Relaxed structures from a DFT study of BHOC(CF3)(CHC(CF3)(O)) adsorbed on Ir(211)

They can include metastable forms and reference structures, such as a clean host or a free molecule. Learned potentials proposed many of the starting structures, and made any amorphous part.

A slab (BC5F6H2Ir120O2), relaxed in rev-vdW-DF2 with the first 60 atoms held:
136
Lattice="13.643 0 0 -2.7286 13.3674 0 0 0 27.5" pbc="T T F"
Ir 6.822 0 6
Ir -0.273 1.337 6
Ir 6.276 2.674 6
Ir -0.819 4.01 6
Ir 5.73 5.347 6
Ir -1.364 6.684 6
Ir 5.184 8.02 6
Ir -1.91 9.357 6
Ir 4.639 10.694 6
Ir -2.456 12.031 6
Ir 2.183 0.446 6.788
Ir 8.732 1.782 6.788
Ir 1.637 3.119 6.788
Ir 8.186 4.456 6.788
Ir 1.091 5.792 6.788
Ir 7.64 7.129 6.788
Ir 0.546 8.466 6.788
Ir 7.094 9.803 6.788
Ir 0 11.139 6.788
Ir 6.549 12.476 6.788
Ir 11.187 0.891 7.575
Ir 4.093 2.228 7.575
Ir 10.642 3.565 7.575
Ir 3.547 4.901 7.575
Ir 10.096 6.238 7.575
Ir 3.002 7.575 7.575
Ir 9.55 8.912 7.575
Ir 2.456 10.248 7.575
Ir 9.004 11.585 7.575
Ir 1.91 12.922 7.575
Ir 0 0 8.363
Ir 6.549 1.337 8.363
Ir -0.546 2.674 8.363
Ir 6.003 4.01 8.363
Ir -1.091 5.347 8.363
Ir 5.457 6.684 8.363
Ir -1.637 8.02 8.363
Ir 4.912 9.357 8.363
Ir -2.183 10.694 8.363
Ir 4.366 12.031 8.363
Ir 9.004 0.446 9.151
Ir 1.91 1.782 9.151
Ir 8.459 3.119 9.151
Ir 1.364 4.456 9.151
Ir 7.913 5.792 9.151
Ir 0.819 7.129 9.151
Ir 7.367 8.466 9.151
Ir 0.273 9.803 9.151
Ir 6.822 11.139 9.151
Ir -0.273 12.476 9.151
Ir 4.366 0.891 9.938
Ir 10.914 2.228 9.938
Ir 3.82 3.565 9.938
Ir 10.369 4.901 9.938
Ir 3.274 6.238 9.938
Ir 9.823 7.575 9.938
Ir 2.729 8.912 9.938
Ir 9.277 10.248 9.938
Ir 2.183 11.585 9.938
Ir 8.732 12.922 9.938
Ir 13.345 1.331 10.718
Ir 6.248 2.665 10.717
Ir 12.8 4.006 10.719
Ir 5.703 5.341 10.721
Ir 12.255 6.68 10.723
Ir 5.156 8.015 10.721
Ir 11.709 9.351 10.721
Ir 4.61 10.689 10.721
Ir 11.164 12.025 10.72
Ir 4.059 13.363 10.72
Ir 2.151 0.438 11.452
Ir 8.692 1.775 11.454
Ir 1.6 3.114 11.454
Ir 8.146 4.447 11.455
Ir 1.062 5.79 11.458
Ir 7.601 7.12 11.456
Ir 0.52 8.46 11.455
Ir 7.061 9.796 11.454
Ir -0.027 11.127 11.457
Ir 6.508 12.469 11.455
Ir 11.19 0.893 12.259
Ir 4.098 2.22 12.264
Ir 10.644 3.567 12.26
Ir 3.558 4.899 12.258
Ir 10.097 6.238 12.261
Ir 3.007 7.607 12.29
Ir 9.551 8.911 12.259
Ir 2.462 10.246 12.314
Ir 9.01 11.586 12.259
Ir 1.916 12.893 12.298
Ir 6.544 1.332 13.142
Ir 13.079 2.664 13.136
Ir 5.998 4.004 13.137
Ir 12.542 5.345 13.136
Ir 5.452 6.683 13.148
Ir 11.997 8.021 13.149
Ir 4.92 9.367 13.117
Ir 11.449 10.696 13.138
Ir 4.365 12.034 13.128
Ir 10.908 13.366 13.144
Ir 8.986 0.443 13.781
Ir 1.872 1.785 13.774
Ir 8.436 3.114 13.78
Ir 1.324 4.434 13.782
Ir 7.89 5.788 13.781
Ir 0.784 7.118 13.785
Ir 7.354 8.46 13.777
Ir 0.227 9.79 13.768
Ir 6.812 11.139 13.773
Ir -0.309 12.475 13.771
Ir 4.243 0.895 14.501
Ir 10.809 2.208 14.503
Ir 3.71 3.522 14.498
Ir 10.263 4.881 14.502
Ir 3.148 6.191 14.499
Ir 9.722 7.553 14.504
Ir 9.178 10.227 14.502
Ir 8.632 12.903 14.503
Ir 2.708 8.889 14.605
Ir 2.071 11.599 14.556
B 4.312 6.508 16.171
C 3.724 8.886 16.441
F 4.359 11.231 16.555
O 1.622 11.299 16.56
H 4.947 5.62 16.683
C 2.268 8.966 16.719
F 5.943 9.742 16.661
O 4.34 7.699 16.85
C 4.657 9.988 16.981
C 1.579 10.169 17.113
H 1.865 8.055 17.173
F -0.408 9.212 17.961
C 0.607 10.049 18.304
F 4.574 10.005 18.339
F 0.087 11.229 18.651
F 1.232 9.516 19.379

A slab (BC5F6H2Ir120O2), relaxed in rev-vdW-DF2 with the first 60 atoms held:
136
Lattice="13.643 0 0 -2.7286 13.3674 0 0 0 27.5" pbc="T T F"
Ir 6.822 0 6
Ir -0.273 1.337 6
Ir 6.276 2.674 6
Ir -0.819 4.01 6
Ir 5.73 5.347 6
Ir -1.364 6.684 6
Ir 5.184 8.02 6
Ir -1.91 9.357 6
Ir 4.639 10.694 6
Ir -2.456 12.031 6
Ir 2.183 0.446 6.788
Ir 8.732 1.782 6.788
Ir 1.637 3.119 6.788
Ir 8.186 4.456 6.788
Ir 1.091 5.792 6.788
Ir 7.64 7.129 6.788
Ir 0.546 8.466 6.788
Ir 7.094 9.803 6.788
Ir 0 11.139 6.788
Ir 6.549 12.476 6.788
Ir 11.187 0.891 7.575
Ir 4.093 2.228 7.575
Ir 10.642 3.565 7.575
Ir 3.547 4.901 7.575
Ir 10.096 6.238 7.575
Ir 3.002 7.575 7.575
Ir 9.55 8.912 7.575
Ir 2.456 10.248 7.575
Ir 9.004 11.585 7.575
Ir 1.91 12.922 7.575
Ir 0 0 8.363
Ir 6.549 1.337 8.363
Ir -0.546 2.674 8.363
Ir 6.003 4.01 8.363
Ir -1.091 5.347 8.363
Ir 5.457 6.684 8.363
Ir -1.637 8.02 8.363
Ir 4.912 9.357 8.363
Ir -2.183 10.694 8.363
Ir 4.366 12.031 8.363
Ir 9.004 0.446 9.151
Ir 1.91 1.782 9.151
Ir 8.459 3.119 9.151
Ir 1.364 4.456 9.151
Ir 7.913 5.792 9.151
Ir 0.819 7.129 9.151
Ir 7.367 8.466 9.151
Ir 0.273 9.803 9.151
Ir 6.822 11.139 9.151
Ir -0.273 12.476 9.151
Ir 4.366 0.891 9.938
Ir 10.914 2.228 9.938
Ir 3.82 3.565 9.938
Ir 10.369 4.901 9.938
Ir 3.274 6.238 9.938
Ir 9.823 7.575 9.938
Ir 2.729 8.912 9.938
Ir 9.277 10.248 9.938
Ir 2.183 11.585 9.938
Ir 8.732 12.922 9.938
Ir 13.345 1.336 10.721
Ir 6.249 2.668 10.718
Ir 12.806 4.008 10.723
Ir 5.701 5.343 10.724
Ir 12.255 6.674 10.724
Ir 5.154 8.014 10.722
Ir 11.709 9.353 10.717
Ir 4.611 10.689 10.719
Ir 11.164 12.026 10.718
Ir 4.066 13.362 10.718
Ir -0.036 11.132 11.447
Ir 2.149 0.452 11.458
Ir 8.694 1.775 11.453
Ir 1.607 3.114 11.465
Ir 8.152 4.449 11.454
Ir 1.066 5.786 11.462
Ir 7.606 7.122 11.453
Ir 0.515 8.447 11.458
Ir 7.055 9.795 11.454
Ir 6.51 12.468 11.454
Ir 11.19 0.891 12.259
Ir 4.092 2.26 12.297
Ir 10.648 3.565 12.261
Ir 3.533 4.892 12.327
Ir 10.101 6.238 12.263
Ir 3.009 7.549 12.294
Ir 9.553 8.912 12.26
Ir 2.461 10.23 12.263
Ir 9.009 11.588 12.259
Ir 1.909 12.935 12.258
Ir 6.548 1.341 13.136
Ir 13.09 2.671 13.133
Ir 6.011 4.016 13.119
Ir 12.547 5.343 13.144
Ir 5.464 6.686 13.128
Ir 11.991 8.025 13.137
Ir 4.914 9.353 13.136
Ir 11.446 10.691 13.141
Ir 4.358 12.031 13.14
Ir 10.9 13.361 13.137
Ir 8.982 0.442 13.78
Ir 1.876 1.752 13.772
Ir 8.444 3.114 13.778
Ir 7.902 5.791 13.777
Ir 0.77 7.148 13.771
Ir 7.35 8.463 13.78
Ir 0.237 9.804 13.77
Ir 6.8 11.136 13.779
Ir -0.307 12.463 13.771
Ir 1.309 4.444 13.884
Ir 4.27 0.816 14.495
Ir 10.812 2.205 14.504
Ir 10.267 4.879 14.505
Ir 9.723 7.557 14.505
Ir 2.626 8.943 14.495
Ir 9.173 10.229 14.503
Ir 2.072 11.566 14.493
Ir 8.627 12.901 14.501
Ir 3.822 3.515 14.577
Ir 3.185 6.279 14.605
B 0.897 4.414 15.932
H 0.067 3.66 16.367
C 4.336 4.308 16.511
O 3.457 3.314 16.587
C 3.905 5.72 16.567
C 2.514 6.123 16.625
F 6.632 4.954 16.732
F 6.192 2.807 16.767
O 1.487 5.22 16.865
H 4.651 6.441 16.913
C 5.721 4.02 17.102
F 0.967 7.848 17.204
F 3.092 8.384 17.206
C 2.203 7.372 17.45
F 5.632 4.065 18.458
F 2.281 7.097 18.77

A slab (BC5F6H2Ir120O2), relaxed in rev-vdW-DF2 with the first 60 atoms held:
136
Lattice="13.643 0 0 -2.7286 13.3674 0 0 0 27.5" pbc="T T F"
Ir 6.822 0 6
Ir -0.273 1.337 6
Ir 6.276 2.674 6
Ir -0.819 4.01 6
Ir 5.73 5.347 6
Ir -1.364 6.684 6
Ir 5.184 8.02 6
Ir -1.91 9.357 6
Ir 4.639 10.694 6
Ir -2.456 12.031 6
Ir 2.183 0.446 6.788
Ir 8.732 1.782 6.788
Ir 1.637 3.119 6.788
Ir 8.186 4.456 6.788
Ir 1.091 5.792 6.788
Ir 7.64 7.129 6.788
Ir 0.546 8.466 6.788
Ir 7.094 9.803 6.788
Ir 0 11.139 6.788
Ir 6.549 12.476 6.788
Ir 11.187 0.891 7.575
Ir 4.093 2.228 7.575
Ir 10.642 3.565 7.575
Ir 3.547 4.901 7.575
Ir 10.096 6.238 7.575
Ir 3.002 7.575 7.575
Ir 9.55 8.912 7.575
Ir 2.456 10.248 7.575
Ir 9.004 11.585 7.575
Ir 1.91 12.922 7.575
Ir 0 0 8.363
Ir 6.549 1.337 8.363
Ir -0.546 2.674 8.363
Ir 6.003 4.01 8.363
Ir -1.091 5.347 8.363
Ir 5.457 6.684 8.363
Ir -1.637 8.02 8.363
Ir 4.912 9.357 8.363
Ir -2.183 10.694 8.363
Ir 4.366 12.031 8.363
Ir 9.004 0.446 9.151
Ir 1.91 1.782 9.151
Ir 8.459 3.119 9.151
Ir 1.364 4.456 9.151
Ir 7.913 5.792 9.151
Ir 0.819 7.129 9.151
Ir 7.367 8.466 9.151
Ir 0.273 9.803 9.151
Ir 6.822 11.139 9.151
Ir -0.273 12.476 9.151
Ir 4.366 0.891 9.938
Ir 10.914 2.228 9.938
Ir 3.82 3.565 9.938
Ir 10.369 4.901 9.938
Ir 3.274 6.238 9.938
Ir 9.823 7.575 9.938
Ir 2.729 8.912 9.938
Ir 9.277 10.248 9.938
Ir 2.183 11.585 9.938
Ir 8.732 12.922 9.938
Ir 13.347 1.328 10.715
Ir 6.248 2.665 10.715
Ir 12.802 4.007 10.717
Ir 5.704 5.34 10.72
Ir 12.254 6.678 10.722
Ir 5.16 8.018 10.721
Ir 11.712 9.348 10.719
Ir 4.61 10.692 10.716
Ir 11.165 12.025 10.717
Ir 4.064 13.362 10.717
Ir 2.152 0.436 11.453
Ir 8.693 1.774 11.454
Ir 1.604 3.121 11.455
Ir 8.146 4.448 11.455
Ir 1.058 5.805 11.491
Ir 7.597 7.12 11.462
Ir 0.518 8.44 11.498
Ir 7.066 9.797 11.452
Ir -0.026 11.121 11.453
Ir 6.51 12.469 11.455
Ir 11.193 0.892 12.26
Ir 4.096 2.24 12.265
Ir 10.644 3.562 12.26
Ir 3.547 4.92 12.278
Ir 10.095 6.238 12.263
Ir 3.014 7.582 12.279
Ir 9.554 8.912 12.262
Ir 2.464 10.223 12.294
Ir 9.014 11.587 12.261
Ir 1.917 12.907 12.267
Ir 6.54 1.338 13.139
Ir 13.08 2.651 13.132
Ir 6 4.012 13.136
Ir 12.533 5.331 13.118
Ir 11.987 8.024 13.127
Ir 4.931 9.371 13.104
Ir 11.452 10.697 13.137
Ir 4.368 12.034 13.134
Ir 10.909 13.362 13.14
Ir 5.458 6.692 13.154
Ir 8.983 0.443 13.779
Ir 1.884 1.773 13.778
Ir 8.436 3.115 13.78
Ir 1.331 4.398 13.768
Ir 7.897 5.787 13.783
Ir 0.772 7.104 13.842
Ir 7.362 8.471 13.784
Ir 0.233 9.821 13.78
Ir 6.812 11.139 13.779
Ir -0.297 12.465 13.778
Ir 4.26 0.872 14.498
Ir 10.808 2.207 14.504
Ir 3.721 3.518 14.506
Ir 10.268 4.878 14.505
Ir 9.727 7.552 14.509
Ir 9.183 10.231 14.506
Ir 2.085 11.595 14.504
Ir 8.632 12.904 14.505
Ir 3.204 6.201 14.57
Ir 2.712 8.949 14.574
O 0.676 6.673 15.812
B 4.807 6.685 15.84
H 5.675 5.925 16.178
C 1.984 6.746 16.288
O 4.773 7.889 16.52
C 2.321 8.197 16.537
C 3.663 8.715 16.494
F 5.065 10.624 16.79
H 1.554 8.781 17.059
F 1.767 4.559 17.256
C 3.991 9.976 17.285
F 2.946 10.852 17.3
C 2.081 5.845 17.529
F 3.325 5.864 18.067
F 1.224 6.274 18.491
F 4.26 9.664 18.572

A slab (BC5F6H2Ir120O2), relaxed in rev-vdW-DF2 with the first 60 atoms held:
136
Lattice="13.643 0 0 -2.7286 13.3674 0 0 0 27.5" pbc="T T F"
Ir 6.822 0 6
Ir -0.273 1.337 6
Ir 6.276 2.674 6
Ir -0.819 4.01 6
Ir 5.73 5.347 6
Ir -1.364 6.684 6
Ir 5.184 8.02 6
Ir -1.91 9.357 6
Ir 4.639 10.694 6
Ir -2.456 12.031 6
Ir 2.183 0.446 6.788
Ir 8.732 1.782 6.788
Ir 1.637 3.119 6.788
Ir 8.186 4.456 6.788
Ir 1.091 5.792 6.788
Ir 7.64 7.129 6.788
Ir 0.546 8.466 6.788
Ir 7.094 9.803 6.788
Ir 0 11.139 6.788
Ir 6.549 12.476 6.788
Ir 11.187 0.891 7.575
Ir 4.093 2.228 7.575
Ir 10.642 3.565 7.575
Ir 3.547 4.901 7.575
Ir 10.096 6.238 7.575
Ir 3.002 7.575 7.575
Ir 9.55 8.912 7.575
Ir 2.456 10.248 7.575
Ir 9.004 11.585 7.575
Ir 1.91 12.922 7.575
Ir 0 0 8.363
Ir 6.549 1.337 8.363
Ir -0.546 2.674 8.363
Ir 6.003 4.01 8.363
Ir -1.091 5.347 8.363
Ir 5.457 6.684 8.363
Ir -1.637 8.02 8.363
Ir 4.912 9.357 8.363
Ir -2.183 10.694 8.363
Ir 4.366 12.031 8.363
Ir 9.004 0.446 9.151
Ir 1.91 1.782 9.151
Ir 8.459 3.119 9.151
Ir 1.364 4.456 9.151
Ir 7.913 5.792 9.151
Ir 0.819 7.129 9.151
Ir 7.367 8.466 9.151
Ir 0.273 9.803 9.151
Ir 6.822 11.139 9.151
Ir -0.273 12.476 9.151
Ir 4.366 0.891 9.938
Ir 10.914 2.228 9.938
Ir 3.82 3.565 9.938
Ir 10.369 4.901 9.938
Ir 3.274 6.238 9.938
Ir 9.823 7.575 9.938
Ir 2.729 8.912 9.938
Ir 9.277 10.248 9.938
Ir 2.183 11.585 9.938
Ir 8.732 12.922 9.938
Ir 13.347 1.333 10.72
Ir 6.247 2.668 10.72
Ir 12.8 4.005 10.719
Ir 5.698 5.342 10.724
Ir 12.254 6.679 10.718
Ir 5.157 8.015 10.724
Ir 11.707 9.354 10.717
Ir 4.61 10.689 10.717
Ir 11.164 12.028 10.72
Ir 4.064 13.359 10.718
Ir 2.155 0.447 11.465
Ir 8.698 1.775 11.454
Ir 1.612 3.114 11.457
Ir 8.149 4.449 11.454
Ir 1.064 5.783 11.456
Ir 7.599 7.121 11.454
Ir 0.508 8.457 11.454
Ir 7.056 9.795 11.455
Ir -0.03 11.137 11.452
Ir 6.511 12.468 11.454
Ir 11.193 0.892 12.26
Ir 4.099 2.215 12.317
Ir 10.647 3.565 12.261
Ir 3.561 4.869 12.291
Ir 10.098 6.239 12.261
Ir 3.013 7.579 12.258
Ir 9.552 8.913 12.259
Ir 2.456 10.252 12.27
Ir 9.008 11.588 12.26
Ir 1.909 12.951 12.303
Ir 6.561 1.339 13.114
Ir 13.091 2.674 13.145
Ir 6.016 4.011 13.123
Ir 12.538 5.35 13.135
Ir 5.447 6.679 13.138
Ir 11.983 8.022 13.136
Ir 4.907 9.359 13.139
Ir 11.444 10.69 13.136
Ir 4.365 12.033 13.136
Ir 0 0.005 13.153
Ir 8.992 0.44 13.778
Ir 1.869 1.792 13.773
Ir 8.449 3.118 13.777
Ir 1.311 4.46 13.78
Ir 7.896 5.791 13.782
Ir 0.775 7.132 13.777
Ir 7.343 8.462 13.78
Ir 0.234 9.791 13.775
Ir 6.801 11.138 13.781
Ir -0.309 12.447 13.772
Ir 10.815 2.208 14.503
Ir 10.268 4.884 14.504
Ir 3.131 6.228 14.52
Ir 9.716 7.556 14.504
Ir 2.612 8.898 14.499
Ir 9.172 10.227 14.501
Ir 2.081 11.515 14.5
Ir 8.634 12.901 14.504
Ir 4.322 0.849 14.567
Ir 3.762 3.611 14.608
C 4.9 1.566 16.494
C 4.734 3.034 16.462
B 3.821 6.229 16.465
O 3.865 0.743 16.568
H 5.666 3.596 16.588
F 7.283 1.772 16.73
C 3.541 3.818 16.711
F 1.681 2.259 16.846
F 3.705 13.128 16.891
H 4.209 7.235 17.004
C 6.201 1.064 17.137
O 3.838 5.095 17.23
C 2.27 3.327 17.418
F 1.35 4.32 17.444
F 6.105 1.216 18.483
F 2.555 2.998 18.702
